Relaxed point defects in In3Ga3Au2O12Ag4 (C2/m)

Each is one defect in a periodic cell, named by the atoms that it adds and removes. Nearby atoms may have rearranged, and its site needn't be the most stable one. Unless it was free, the lattice is the bulk crystal's, which may come from another functional.

Ag in place of one In atom (Ag21Au10Ga15In14O60, charge -1, atomic moments summing to 0.9 μB), loosely relaxed in r2SCAN:
120
Lattice="8.1344 7.8463 0.0007 8.1344 -7.8463 0.0007 -0.001 0 -12.5349" pbc="T T T"
In 8.123 -1.552 -12.513
In 13.575 -1.576 -12.517
Ag 5.42 -0.002 -12.463
In 8.129 1.549 -12.488
In 13.572 1.573 -12.516
In 5.437 3.11 -12.489
In 8.14 4.701 -12.53
O 7.24 -6.282 -11.393
O 9.959 -4.721 -11.43
O 7.237 -3.151 -11.385
O 12.646 -3.13 -11.355
O 9.992 -1.586 -11.414
O 1.823 -0.006 -11.436
O 12.649 0.001 -11.359
O 10.002 1.59 -11.409
O 7.248 3.151 -11.367
O 12.648 3.151 -11.373
O 9.977 4.727 -11.438
O 7.242 6.282 -11.39
O 4.485 -1.595 -11.348
O 7.437 -0.007 -11.268
O 4.449 1.643 -11.303
Ag 7.227 -6.274 -9.313
Ag 9.964 -4.71 -9.332
Ag 7.225 -3.131 -9.308
Au 12.637 -3.134 -9.3
Au 4.507 -1.564 -9.316
Ag 9.967 -1.573 -9.315
Ag 1.833 -0.001 -9.343
Au 12.636 0.001 -9.303
Au 4.491 1.594 -9.284
Ag 9.968 1.575 -9.311
Ag 7.224 3.13 -9.29
Au 12.635 3.146 -9.318
Ag 9.973 4.717 -9.339
Ag 7.224 6.275 -9.309
Ag 7.311 0 -9.249
O 4.504 -1.574 -7.254
O 12.632 3.134 -7.255
O 7.228 -6.278 -7.22
O 9.95 -4.704 -7.212
O 7.234 -3.138 -7.212
O 12.633 -3.134 -7.236
O 9.947 -1.567 -7.195
O 1.806 0 -7.229
O 7.229 0.006 -7.176
O 12.63 0 -7.242
O 4.506 1.58 -7.226
O 9.945 1.569 -7.193
O 7.228 3.136 -7.193
O 9.945 4.703 -7.219
O 7.224 6.273 -7.215
Ga 8.132 -4.708 -6.273
Ga 5.443 -3.139 -6.278
Ga 10.815 -3.137 -6.271
Ga 2.681 -1.571 -6.298
Ga 8.128 -1.57 -6.254
Ga 13.578 -1.57 -6.263
Ga 5.442 0.002 -6.257
Ga 10.814 0.001 -6.267
Ga 2.68 1.569 -6.288
Ga 13.579 1.57 -6.273
Ga 10.815 3.139 -6.278
Ga 8.13 4.707 -6.266
Ga 8.133 7.845 -6.28
Ga 8.127 1.572 -6.241
Ga 5.443 3.137 -6.247
O 9.032 -6.278 -5.336
O 6.309 -4.71 -5.342
O 3.625 -3.143 -5.315
O 9.031 -3.14 -5.32
O 6.302 -1.577 -5.331
O 11.764 -1.566 -5.292
O 3.619 -0.006 -5.341
O 9.037 -0.001 -5.309
O 14.448 0.001 -5.339
O 6.305 1.571 -5.302
O 11.768 1.571 -5.298
O 3.62 3.144 -5.295
O 9.036 3.143 -5.314
O 6.31 4.711 -5.323
O 9.033 6.275 -5.338
Au 3.633 -3.144 -3.254
Au 3.545 -0.001 -3.292
Ag 9.037 -6.271 -3.236
Ag 6.307 -4.702 -3.226
Ag 9.038 -3.132 -3.222
Ag 6.309 -1.582 -3.223
Au 11.772 -1.566 -3.231
Ag 9.039 0.002 -3.215
Ag 14.441 0 -3.225
Ag 6.283 1.541 -3.181
Au 11.773 1.568 -3.236
Au 3.636 3.144 -3.234
Ag 9.031 3.127 -3.218
Ag 6.304 4.69 -3.207
Ag 9.033 6.268 -3.238
O 3.467 0.006 -1.292
O 9.015 -6.262 -1.155
O 3.637 -3.152 -1.202
O 6.356 -1.607 -1.161
O 11.777 -1.566 -1.177
O 11.775 1.564 -1.181
O 3.649 3.15 -1.182
O 9.006 6.258 -1.159
O 6.309 -4.711 -1.127
O 9.04 -3.126 -1.143
O 9.048 0.007 -1.14
O 14.442 -0.003 -1.127
O 6.321 1.555 -1.098
O 9.022 3.118 -1.137
O 6.308 4.688 -1.109
In 2.725 -1.552 -0.073
In 2.727 1.555 -0.051
In 8.138 -4.701 -0.007
In 5.443 -3.109 -0.001
In 10.843 -3.147 -0.022
In 0.006 0 -0.018
In 10.84 -0.001 -0.012
In 10.841 3.145 -0.035

Ga in place of one O atom (Ag20Au10Ga16In15O59, charge +1), loosely relaxed in r2SCAN:
120
Lattice="8.1344 7.8463 0.0007 8.1344 -7.8463 0.0007 -0.001 0 -12.5349" pbc="T T T"
In 8.122 -4.695 -12.492
In 5.417 -3.13 -12.45
In 2.689 -1.564 -12.509
In 8.12 -1.561 -12.494
In 5.421 0.008 -12.467
In 8.126 1.581 -12.489
In 5.418 3.142 -12.476
In 10.822 3.144 -12.5
In 8.111 4.716 -12.465
O 12.729 -0.092 -11.6
O 7.175 -6.299 -11.408
O 9.954 -4.697 -11.381
O 12.67 -3.041 -11.448
O 9.969 -1.551 -11.391
O 1.781 0.01 -11.39
O 9.972 1.552 -11.37
O 7.042 6.359 -11.419
O 7.229 -3.135 -11.334
O 4.484 -1.56 -11.302
O 7.229 0.012 -11.339
O 4.479 1.587 -11.319
O 12.641 3.089 -11.337
O 7.218 3.16 -11.334
O 9.933 4.722 -11.34
Ga 13.79 -0.657 -10.129
Au 12.672 -3.085 -9.371
Ag 7.209 -6.266 -9.301
Ag 9.967 -4.698 -9.293
Ag 7.226 -3.129 -9.259
Ag 9.958 -1.55 -9.3
Au 4.517 -1.548 -9.251
Ag 1.891 0.036 -9.296
Ag 7.221 -0.002 -9.261
Ag 9.982 1.532 -9.275
Au 4.5 1.592 -9.269
Ag 7.236 3.09 -9.264
Au 12.666 3.094 -9.278
Ag 10.17 4.611 -9.258
Ag 7.797 5.993 -9.273
Au 12.567 0.082 -8.06
O 12.653 -3.177 -7.296
O 7.29 -6.23 -7.202
O 9.967 -4.705 -7.193
O 7.228 -3.126 -7.178
O 9.891 -1.597 -7.206
O 4.509 -1.548 -7.198
O 1.842 0.005 -7.19
O 7.222 0.004 -7.176
O 4.507 1.568 -7.219
O 9.887 1.638 -7.177
O 7.24 3.133 -7.19
O 12.643 3.205 -7.223
O 9.986 4.716 -7.162
O 7.312 6.237 -7.185
Ga 10.819 -3.135 -6.289
Ga 13.635 -1.655 -6.298
Ga 0.023 0.003 -6.281
Ga 10.748 0.022 -6.267
Ga 5.45 3.116 -6.263
Ga 8.162 -4.685 -6.239
Ga 5.453 -3.103 -6.226
Ga 2.698 -1.553 -6.22
Ga 8.119 -1.572 -6.237
Ga 5.454 0.007 -6.224
Ga 2.692 1.577 -6.24
Ga 8.114 1.586 -6.232
Ga 13.624 1.666 -6.241
Ga 10.821 3.156 -6.226
Ga 8.166 4.703 -6.222
O 11.792 -1.553 -5.388
O 14.398 -0.001 -5.448
O 9.043 -6.277 -5.305
O 6.332 -4.681 -5.302
O 9.047 -3.137 -5.291
O 6.321 -1.558 -5.28
O 3.639 0.018 -5.254
O 9.031 0.006 -5.3
O 6.314 1.574 -5.292
O 11.777 1.582 -5.303
O 3.64 3.159 -5.289
O 9.031 3.16 -5.265
O 6.312 4.685 -5.341
O 9.055 6.298 -5.277
O 3.644 -3.124 -5.243
Ag 14.468 0.044 -3.361
Au 11.715 -1.573 -3.344
Ag 6.344 4.63 -3.26
Ag 9.058 -6.259 -3.213
Ag 6.319 -4.665 -3.2
Au 3.632 -3.13 -3.179
Ag 9.038 -3.14 -3.194
Ag 6.298 -1.562 -3.166
Au 3.627 0.01 -3.194
Ag 9.026 0.007 -3.2
Ag 6.294 1.562 -3.173
Au 11.743 1.595 -3.247
Au 3.636 3.153 -3.223
Ag 9.049 3.156 -3.166
Ag 9.056 6.279 -3.18
O 11.635 -1.577 -1.296
O 14.508 0.056 -1.282
O 11.716 1.593 -1.189
O 3.63 3.151 -1.158
O 6.369 4.619 -1.176
O 9.03 -6.244 -1.126
O 6.315 -4.652 -1.108
O 3.619 -3.132 -1.114
O 9.007 -3.129 -1.106
O 6.29 -1.563 -1.065
O 3.617 0.003 -1.13
O 9 0.014 -1.113
O 6.299 1.573 -1.068
O 9.022 3.157 -1.076
O 9.006 6.262 -1.082
In 13.531 -1.584 -0.424
In 13.553 1.586 -0.109
In 8.122 -7.821 -0.029
In 10.818 -3.13 -0.005
In 10.825 0.004 -0.028
In 2.69 1.583 -0.002

Ga in place of one O atom (Ag20Au10Ga16In15O59, charge +3), loosely relaxed in r2SCAN:
120
Lattice="8.1344 7.8463 0.0007 8.1344 -7.8463 0.0007 -0.001 0 -12.5349" pbc="T T T"
In 8.138 -4.704 -12.519
In 5.441 -3.138 -12.491
In 2.704 -1.574 -12.522
In 8.153 -1.556 -12.507
In 13.551 -1.574 -12.464
In 0.008 0 -12.529
In 5.435 -0.003 -12.491
In 2.701 1.571 -12.524
In 8.153 1.553 -12.504
In 13.552 1.571 -12.471
In 5.44 3.138 -12.487
In 8.135 4.699 -12.517
O 7.213 -6.295 -11.367
O 9.957 -4.678 -11.396
O 7.264 -3.129 -11.367
O 10.026 -1.482 -11.395
O 1.817 -0.001 -11.392
O 7.271 -0.003 -11.369
O 10.026 1.478 -11.391
O 7.263 3.124 -11.364
O 9.956 4.675 -11.394
O 7.215 6.292 -11.365
O 12.622 -3.1 -11.332
O 4.511 -1.582 -11.332
O 4.509 1.577 -11.332
O 12.624 3.096 -11.334
Ga 11.066 -0.003 -11.033
Au 12.837 -0.007 -9.47
Ag 7.247 -6.3 -9.291
Ag 9.981 -4.75 -9.298
Ag 7.204 -3.158 -9.285
Au 12.646 -3.128 -9.274
Ag 9.817 -1.766 -9.258
Au 4.517 -1.575 -9.275
Ag 1.857 -0.002 -9.293
Ag 7.209 -0.002 -9.283
Au 4.517 1.573 -9.275
Ag 9.822 1.757 -9.254
Au 12.645 3.122 -9.274
Ag 7.208 3.154 -9.282
Ag 9.981 4.745 -9.296
Ag 7.251 6.298 -9.289
O 7.276 -6.281 -7.211
O 9.983 -4.715 -7.193
O 12.681 -3.156 -7.235
O 7.268 -3.141 -7.198
O 4.531 -1.572 -7.219
O 9.989 -1.579 -7.181
O 1.851 -0.002 -7.185
O 7.249 -0.001 -7.197
O 12.696 -0.002 -7.238
O 4.532 1.569 -7.22
O 9.99 1.578 -7.178
O 7.268 3.138 -7.195
O 12.679 3.153 -7.235
O 9.983 4.711 -7.191
O 7.276 6.278 -7.209
Ga 10.849 -3.163 -6.274
Ga 2.716 -1.563 -6.251
Ga 8.157 -1.578 -6.263
Ga 13.637 -1.562 -6.28
Ga 10.873 -0.002 -6.31
Ga 2.716 1.56 -6.253
Ga 8.157 1.575 -6.261
Ga 13.638 1.56 -6.281
Ga 10.849 3.162 -6.269
Ga 8.171 -4.711 -6.245
Ga 5.483 -3.137 -6.246
Ga 0.043 -0.002 -6.24
Ga 5.473 -0.002 -6.244
Ga 5.483 3.133 -6.246
Ga 8.171 4.707 -6.243
O 9.066 -6.275 -5.3
O 6.352 -4.712 -5.308
O 3.66 -3.134 -5.266
O 9.068 -3.14 -5.3
O 6.343 -1.573 -5.296
O 11.827 -1.613 -5.324
O 3.661 -0.002 -5.264
O 9.067 -0.002 -5.344
O 14.496 -0.001 -5.304
O 6.342 1.569 -5.294
O 11.828 1.611 -5.322
O 3.659 3.131 -5.269
O 9.068 3.136 -5.296
O 6.352 4.709 -5.306
O 9.066 6.272 -5.298
Ag 8.44 0.001 -3.364
Au 11.967 -1.86 -3.32
Au 11.968 1.859 -3.318
Ag 9.067 -6.285 -3.214
Ag 6.432 -4.689 -3.198
Au 3.621 -3.113 -3.212
Ag 9.046 -3.136 -3.216
Ag 6.177 -1.655 -3.191
Au 3.633 -0.003 -3.209
Ag 14.488 -0.002 -3.19
Ag 6.174 1.651 -3.189
Au 3.621 3.107 -3.214
Ag 9.044 3.135 -3.211
Ag 6.43 4.689 -3.195
Ag 9.066 6.283 -3.211
In 10.76 -0.002 -1.962
O 3.632 -3.143 -1.152
O 11.828 -1.641 -1.204
O 3.63 -0.001 -1.151
O 8.892 0 -1.235
O 11.827 1.639 -1.204
O 3.632 3.139 -1.155
O 9.025 -6.27 -1.129
O 6.308 -4.726 -1.092
O 9.051 -3.097 -1.125
O 6.319 -1.576 -1.097
O 14.378 -0.004 -1.059
O 6.318 1.574 -1.093
O 9.05 3.094 -1.121
O 6.307 4.724 -1.09
O 9.026 6.266 -1.125
In 10.84 -3.129 -0.01
In 10.84 3.124 -0.006

Ga in place of one O atom (Ag20Au10Ga16In15O59, charge +2, atomic moments summing to 0.8 μB), loosely relaxed in r2SCAN:
120
Lattice="8.1344 7.8463 0.0007 8.1344 -7.8463 0.0007 -0.001 0 -12.5349" pbc="T T T"
In 8.123 -4.713 -12.488
In 2.692 -1.579 -12.515
In 8.119 -1.584 -12.49
In 5.422 -0.013 -12.467
In 8.131 1.562 -12.478
In 5.424 3.115 -12.505
In 10.827 3.124 -12.508
In 8.116 4.694 -12.47
In 5.421 -3.147 -12.448
O 12.67 -3.07 -11.461
O 12.727 -0.141 -11.547
O 7.188 -6.317 -11.374
O 9.963 -4.711 -11.386
O 9.981 -1.581 -11.396
O 1.785 -0.008 -11.383
O 9.983 1.534 -11.367
O 7.023 6.328 -11.383
O 7.232 -3.155 -11.327
O 4.483 -1.577 -11.3
O 7.231 -0.007 -11.333
O 4.483 1.578 -11.323
O 7.213 3.149 -11.338
O 12.638 3.078 -11.321
O 9.933 4.706 -11.344
Ga 13.67 -0.89 -10.098
Au 12.658 -3.149 -9.394
Ag 7.198 -6.3 -9.293
Ag 9.956 -4.685 -9.301
Ag 7.224 -3.12 -9.257
Au 4.513 -1.551 -9.251
Ag 9.941 -1.545 -9.306
Ag 7.213 0.001 -9.258
Ag 1.921 0.057 -9.295
Ag 9.981 1.529 -9.274
Au 4.504 1.609 -9.275
Ag 7.255 3.108 -9.269
Au 12.667 3.103 -9.269
Ag 10.151 4.62 -9.263
Ag 7.819 6.097 -9.275
Au 12.562 0.228 -8.139
O 12.654 -3.151 -7.322
O 7.284 -6.213 -7.204
O 9.966 -4.679 -7.204
O 7.226 -3.107 -7.176
O 9.902 -1.552 -7.206
O 4.503 -1.534 -7.199
O 1.843 0.027 -7.193
O 7.217 0.025 -7.173
O 4.502 1.594 -7.226
O 9.913 1.621 -7.168
O 7.249 3.15 -7.194
O 12.65 3.21 -7.209
O 9.985 4.727 -7.168
O 7.314 6.268 -7.21
Ga 10.818 -3.113 -6.299
Ga 13.645 -1.632 -6.323
Ga 0.032 0.027 -6.277
Ga 5.451 3.137 -6.265
Ga 8.169 -4.659 -6.241
Ga 5.451 -3.08 -6.218
Ga 8.104 -1.55 -6.234
Ga 2.697 -1.536 -6.22
Ga 5.445 0.027 -6.221
Ga 10.701 0.026 -6.219
Ga 2.693 1.6 -6.242
Ga 8.102 1.6 -6.226
Ga 13.655 1.706 -6.206
Ga 10.825 3.17 -6.225
Ga 8.172 4.717 -6.227
O 14.391 0.014 -5.461
O 11.807 -1.506 -5.427
O 6.316 4.713 -5.363
O 9.043 -6.251 -5.307
O 6.347 -4.652 -5.281
O 9.056 -3.104 -5.304
O 6.31 -1.538 -5.279
O 3.635 0.038 -5.257
O 8.999 0.021 -5.274
O 6.303 1.599 -5.294
O 11.795 1.554 -5.326
O 3.641 3.194 -5.301
O 9.04 3.161 -5.273
O 9.048 6.311 -5.284
O 3.639 -3.119 -5.241
Au 11.732 -1.548 -3.366
Ag 14.466 0.047 -3.352
Ag 6.351 4.642 -3.278
Ag 9.057 -6.256 -3.208
Ag 6.321 -4.665 -3.172
Au 3.631 -3.136 -3.178
Ag 9.038 -3.132 -3.205
Ag 6.291 -1.559 -3.163
Au 3.626 0.015 -3.195
Ag 9.009 0.011 -3.177
Ag 6.293 1.564 -3.175
Au 11.772 1.563 -3.244
Ag 9.059 3.142 -3.169
Au 3.638 3.166 -3.236
Ag 9.053 6.283 -3.178
O 11.644 -1.589 -1.311
O 14.505 0.05 -1.258
O 11.742 1.559 -1.175
O 3.632 3.134 -1.173
O 6.375 4.607 -1.187
O 9.025 -6.266 -1.118
O 6.308 -4.688 -1.082
O 3.621 -3.151 -1.115
O 8.998 -3.148 -1.118
O 6.292 -1.583 -1.063
O 3.619 -0.013 -1.134
O 9.003 -0.006 -1.099
O 6.31 1.545 -1.072
O 9.026 3.133 -1.078
O 8.994 6.252 -1.073
In 13.537 -1.598 -0.443
In 10.812 -3.152 -0.035
In 10.825 -0.019 -0.026
In 16.253 0.009 -0.006
In 2.693 1.564 -0.007
In 13.559 1.561 -0.047

Ga in place of one Ag atom (Ag19Au10Ga16In15O60, charge +2), loosely relaxed in r2SCAN:
120
Lattice="8.1344 7.8463 0.0007 8.1344 -7.8463 0.0007 -0.001 0 -12.5349" pbc="T T T"
In 5.444 -3.149 -12.532
In 8.141 -1.575 -12.459
In 13.573 -1.566 -12.515
In 0.005 -0.002 -12.527
In 5.44 0 -12.516
In 8.14 1.574 -12.459
In 13.572 1.565 -12.515
In 5.445 3.148 -12.532
O 7.243 -6.275 -11.382
O 9.975 -4.712 -11.406
O 7.235 -3.144 -11.366
O 12.642 -3.146 -11.36
O 9.965 -1.565 -11.396
O 1.849 -0.001 -11.405
O 12.632 -0.001 -11.362
O 9.964 1.564 -11.396
O 7.235 3.142 -11.366
O 12.642 3.144 -11.359
O 9.975 4.711 -11.405
O 7.243 6.272 -11.381
O 4.527 -1.57 -11.347
O 4.526 1.569 -11.347
O 7.173 -0.001 -11.031
Ag 7.218 -6.288 -9.303
Ag 9.976 -4.717 -9.316
Ag 7.255 -3.187 -9.3
Au 12.636 -3.146 -9.305
Au 4.535 -1.602 -9.31
Ag 10.003 -1.58 -9.311
Ag 1.797 0.001 -9.317
Ga 6.57 0 -9.297
Au 12.635 0.001 -9.306
Au 4.535 1.603 -9.31
Ag 10.002 1.582 -9.31
Au 12.635 3.148 -9.304
Ag 7.254 3.19 -9.3
Ag 9.976 4.718 -9.315
Ag 7.219 6.29 -9.302
O 7.142 0.002 -7.557
O 4.519 -1.572 -7.273
O 4.519 1.575 -7.273
O 7.236 -6.277 -7.213
O 9.969 -4.717 -7.215
O 7.251 -3.147 -7.226
O 12.644 -3.145 -7.247
O 9.951 -1.581 -7.215
O 1.834 0.001 -7.218
O 12.632 0.001 -7.248
O 9.951 1.584 -7.214
O 12.644 3.148 -7.247
O 7.251 3.151 -7.225
O 9.969 4.72 -7.214
O 7.236 6.28 -7.213
Ga 8.142 -4.728 -6.261
Ga 10.834 -3.15 -6.271
Ga 5.464 -3.147 -6.266
Ga 2.678 -1.565 -6.269
Ga 8.166 -1.625 -6.288
Ga 13.583 -1.563 -6.264
Ga 5.436 0.002 -6.259
Ga 10.814 0.001 -6.294
Ga 16.264 0.001 -6.267
Ga 2.678 1.568 -6.27
Ga 8.166 1.629 -6.288
Ga 13.583 1.565 -6.264
Ga 5.464 3.149 -6.267
Ga 10.834 3.153 -6.27
Ga 8.142 4.731 -6.26
O 6.361 -1.522 -5.396
O 8.938 0.001 -5.414
O 6.361 1.525 -5.396
O 9.042 -6.285 -5.325
O 6.321 -4.7 -5.336
O 9.049 -3.162 -5.32
O 3.657 -3.111 -5.304
O 11.75 -1.569 -5.303
O 3.65 0.001 -5.31
O 14.445 0.001 -5.332
O 11.751 1.571 -5.303
O 3.657 3.113 -5.304
O 9.049 3.164 -5.319
O 6.32 4.703 -5.336
O 9.042 6.287 -5.325
Ag 9.049 -6.285 -3.23
Ag 6.311 -4.713 -3.225
Au 3.664 -3.118 -3.241
Ag 9.05 -3.141 -3.219
Au 11.752 -1.567 -3.241
Ag 6.341 -1.549 -3.225
Au 3.672 0 -3.24
Ag 8.999 0 -3.237
Ag 14.437 0 -3.219
Ag 6.341 1.549 -3.225
Au 11.752 1.568 -3.24
Au 3.663 3.119 -3.241
Ag 9.05 3.141 -3.218
Ag 6.311 4.713 -3.224
Ag 9.05 6.285 -3.23
O 3.647 -3.129 -1.18
O 11.762 -1.568 -1.18
O 3.653 -0.001 -1.174
O 11.761 1.568 -1.18
O 3.647 3.128 -1.18
O 9.039 -6.282 -1.146
O 6.32 -4.71 -1.125
O 9.027 -3.127 -1.128
O 6.351 -1.542 -1.071
O 8.967 0 -1.079
O 14.452 0 -1.119
O 6.351 1.542 -1.072
O 9.027 3.126 -1.127
O 6.321 4.709 -1.124
O 9.04 6.281 -1.146
In 8.144 -4.716 -0.002
In 10.843 -3.139 -0.026
In 2.703 -1.571 -0.03
In 10.832 -0.001 -0.032
In 2.703 1.569 -0.031
In 10.842 3.139 -0.025
In 8.144 4.715 -0.001

Ga in place of one Ag atom (Ag19Au10Ga16In15O60, charge +1, atomic moments summing to 0.8 μB), loosely relaxed in r2SCAN:
120
Lattice="8.1344 7.8463 0.0007 8.1344 -7.8463 0.0007 -0.001 0 -12.5349" pbc="T T T"
In 8.141 -1.574 -12.467
In 13.574 -1.566 -12.513
In 0.007 -0.001 -12.53
In 5.439 -0.001 -12.514
In 8.141 1.572 -12.466
In 13.575 1.566 -12.513
O 7.246 -6.275 -11.384
O 9.971 -4.711 -11.408
O 7.232 -3.149 -11.374
O 12.643 -3.143 -11.362
O 4.515 -1.578 -11.369
O 9.976 -1.565 -11.402
O 1.841 -0.001 -11.406
O 12.642 -0.001 -11.36
O 4.514 1.577 -11.367
O 9.976 1.563 -11.402
O 7.233 3.147 -11.374
O 12.644 3.143 -11.361
O 9.972 4.709 -11.405
O 7.246 6.274 -11.384
O 7.21 -0.001 -11.14
Ag 7.226 -6.285 -9.304
Ag 9.978 -4.718 -9.315
Ag 7.243 -3.183 -9.303
Au 12.642 -3.147 -9.306
Au 4.544 -1.605 -9.308
Ag 10.015 -1.585 -9.312
Ag 1.817 0 -9.314
Ga 6.603 0.001 -9.299
Au 12.643 0 -9.304
Au 4.543 1.604 -9.306
Ag 10.015 1.585 -9.312
Au 12.641 3.146 -9.305
Ag 7.243 3.184 -9.302
Ag 9.977 4.718 -9.313
Ag 7.225 6.287 -9.303
O 7.179 0.001 -7.457
O 7.235 -6.278 -7.214
O 9.962 -4.713 -7.212
O 7.242 -3.147 -7.221
O 12.641 -3.141 -7.248
O 4.503 -1.58 -7.246
O 9.955 -1.577 -7.212
O 1.828 0.002 -7.212
O 12.635 0.002 -7.246
O 4.504 1.581 -7.244
O 9.955 1.58 -7.212
O 7.241 3.149 -7.22
O 12.641 3.143 -7.247
O 9.962 4.715 -7.21
O 7.234 6.28 -7.213
Ga 8.132 -7.845 -6.268
Ga 8.137 -4.718 -6.265
Ga 5.455 -3.142 -6.262
Ga 10.827 -3.143 -6.27
Ga 2.683 -1.568 -6.267
Ga 8.149 -1.598 -6.295
Ga 13.583 -1.564 -6.264
Ga 5.442 0.001 -6.262
Ga 10.814 0.002 -6.285
Ga 2.683 1.571 -6.267
Ga 8.149 1.601 -6.294
Ga 13.583 1.567 -6.265
Ga 5.455 3.145 -6.261
Ga 10.827 3.146 -6.269
Ga 8.137 4.721 -6.263
O 6.348 -1.535 -5.374
O 8.969 0.002 -5.384
O 6.348 1.538 -5.373
O 9.04 -6.279 -5.325
O 6.316 -4.703 -5.335
O 3.643 -3.13 -5.296
O 9.04 -3.148 -5.326
O 11.757 -1.565 -5.301
O 3.643 0.001 -5.302
O 14.447 0.002 -5.332
O 11.757 1.568 -5.3
O 3.642 3.135 -5.296
O 9.04 3.151 -5.324
O 6.315 4.707 -5.333
O 9.039 6.283 -5.325
Ag 9.048 -6.279 -3.231
Ag 6.31 -4.712 -3.225
Au 3.645 -3.136 -3.239
Ag 9.044 -3.128 -3.224
Au 11.763 -1.565 -3.24
Ag 6.338 -1.547 -3.224
Au 3.648 0 -3.237
Ag 9.009 0 -3.233
Ag 14.442 0.001 -3.219
Ag 6.337 1.548 -3.223
Au 11.763 1.567 -3.239
Au 3.645 3.137 -3.239
Ag 9.044 3.128 -3.222
Ag 6.31 4.712 -3.224
Ag 9.048 6.279 -3.23
O 3.638 -3.138 -1.183
O 11.773 -1.571 -1.181
O 3.647 -0.001 -1.177
O 11.772 1.569 -1.18
O 3.639 3.137 -1.183
O 9.039 -6.279 -1.147
O 6.321 -4.714 -1.126
O 9.029 -3.125 -1.132
O 6.346 -1.55 -1.091
O 8.995 -0.001 -1.098
O 14.455 0 -1.119
O 6.346 1.549 -1.09
O 9.029 3.124 -1.131
O 6.322 4.712 -1.125
O 9.039 6.278 -1.146
In 8.144 -4.709 -0.002
In 5.442 -3.146 -0.004
In 10.842 -3.138 -0.025
In 2.706 -1.571 -0.029
In 10.847 -0.002 -0.034
In 2.706 1.569 -0.029
In 5.443 3.145 -0.002
In 10.843 3.138 -0.025
In 8.145 4.709 -0.001

Ga in place of one Au atom (Ag20Au9Ga16In15O60, charge +2), loosely relaxed in r2SCAN:
120
Lattice="8.1344 7.8463 0.0007 8.1344 -7.8463 0.0007 -0.001 0 -12.5349" pbc="T T T"
In 8.145 -1.567 -12.528
In 5.436 -0.007 -12.507
In 13.577 1.572 -12.508
In 5.436 3.128 -12.503
In 8.131 4.702 -12.529
In 13.567 -1.571 -12.438
O 7.231 -6.283 -11.37
O 9.964 -4.713 -11.42
O 7.241 -3.146 -11.386
O 4.506 -1.603 -11.353
O 9.984 -1.563 -11.397
O 1.824 -0.008 -11.416
O 7.245 -0.006 -11.377
O 4.499 1.556 -11.352
O 9.977 1.561 -11.379
O 7.246 3.129 -11.372
O 9.962 4.695 -11.407
O 7.242 6.281 -11.358
O 12.629 -3.133 -11.332
O 12.641 3.133 -11.341
O 12.63 0.061 -11.064
Ag 7.265 -6.297 -9.311
Ag 9.98 -4.72 -9.325
Ag 7.256 -3.13 -9.309
Au 12.638 -3.137 -9.287
Au 4.505 -1.622 -9.305
Ag 9.979 -1.579 -9.317
Ag 1.842 -0.004 -9.322
Ag 7.204 -0.005 -9.302
Ga 12.481 0.577 -9.3
Au 4.496 1.546 -9.3
Ag 9.913 1.547 -9.32
Ag 7.211 3.126 -9.297
Au 12.636 3.142 -9.312
Ag 9.934 4.726 -9.315
Ag 7.252 6.258 -9.293
O 12.611 0.096 -7.531
O 4.504 -1.6 -7.257
O 9.959 1.562 -7.252
O 12.642 3.14 -7.283
O 7.23 -6.281 -7.244
O 9.958 -4.711 -7.217
O 7.242 -3.14 -7.224
O 12.652 -3.128 -7.242
O 9.97 -1.56 -7.228
O 1.816 -0.012 -7.215
O 7.233 -0.006 -7.217
O 4.502 1.556 -7.245
O 7.235 3.125 -7.212
O 9.954 4.694 -7.212
O 7.229 6.259 -7.216
Ga 8.148 -4.701 -6.281
Ga 5.464 -3.125 -6.255
Ga 10.826 -3.14 -6.287
Ga 2.682 -1.578 -6.276
Ga 8.135 -1.567 -6.271
Ga 13.617 -1.626 -6.253
Ga 5.445 -0.006 -6.261
Ga 10.805 0.003 -6.285
Ga 2.683 1.56 -6.281
Ga 8.118 1.558 -6.26
Ga 13.602 1.587 -6.272
Ga 5.452 3.117 -6.25
Ga 10.816 3.139 -6.272
Ga 8.14 4.685 -6.258
Ga 8.136 7.835 -6.283
O 6.318 -4.707 -5.351
O 14.392 -0.007 -5.393
O 9.017 -6.283 -5.34
O 3.64 -3.168 -5.307
O 9.052 -3.123 -5.337
O 6.318 -1.571 -5.336
O 11.806 -1.509 -5.347
O 3.628 -0.019 -5.304
O 9.043 0.005 -5.335
O 11.786 1.544 -5.343
O 6.313 1.556 -5.326
O 3.632 3.145 -5.303
O 9.051 3.106 -5.332
O 6.33 4.679 -5.314
O 9.026 6.265 -5.329
Ag 9.037 -6.286 -3.24
Ag 6.314 -4.716 -3.229
Au 3.644 -3.166 -3.243
Ag 9.067 -3.126 -3.237
Ag 6.312 -1.566 -3.223
Au 11.809 -1.52 -3.242
Au 3.638 -0.016 -3.239
Ag 9.059 0 -3.23
Ag 14.415 -0.013 -3.22
Au 11.79 1.546 -3.247
Ag 6.297 1.56 -3.213
Ag 9.052 3.118 -3.231
Au 3.64 3.152 -3.239
Ag 6.304 4.703 -3.191
Ag 9.041 6.268 -3.233
O 9.019 -6.285 -1.152
O 3.638 -3.153 -1.179
O 3.638 -0.013 -1.177
O 11.78 1.552 -1.15
O 3.638 3.139 -1.176
O 6.314 -4.719 -1.121
O 9.038 -3.13 -1.148
O 6.324 -1.564 -1.122
O 11.796 -1.542 -1.14
O 9.049 0.005 -1.136
O 14.404 -0.018 -1.067
O 6.31 1.565 -1.113
O 9.033 3.125 -1.14
O 6.299 4.716 -1.085
O 9.024 6.267 -1.146
In 8.142 -4.709 -0.003
In 5.448 -3.136 -0.006
In 10.839 -3.141 -0.03
In 2.7 -1.576 -0.024
In 10.84 0 -0.005
In 2.701 1.558 -0.032
In 8.131 1.562 0.001
In 10.832 3.138 -0.029
In 8.137 7.839 -0.001
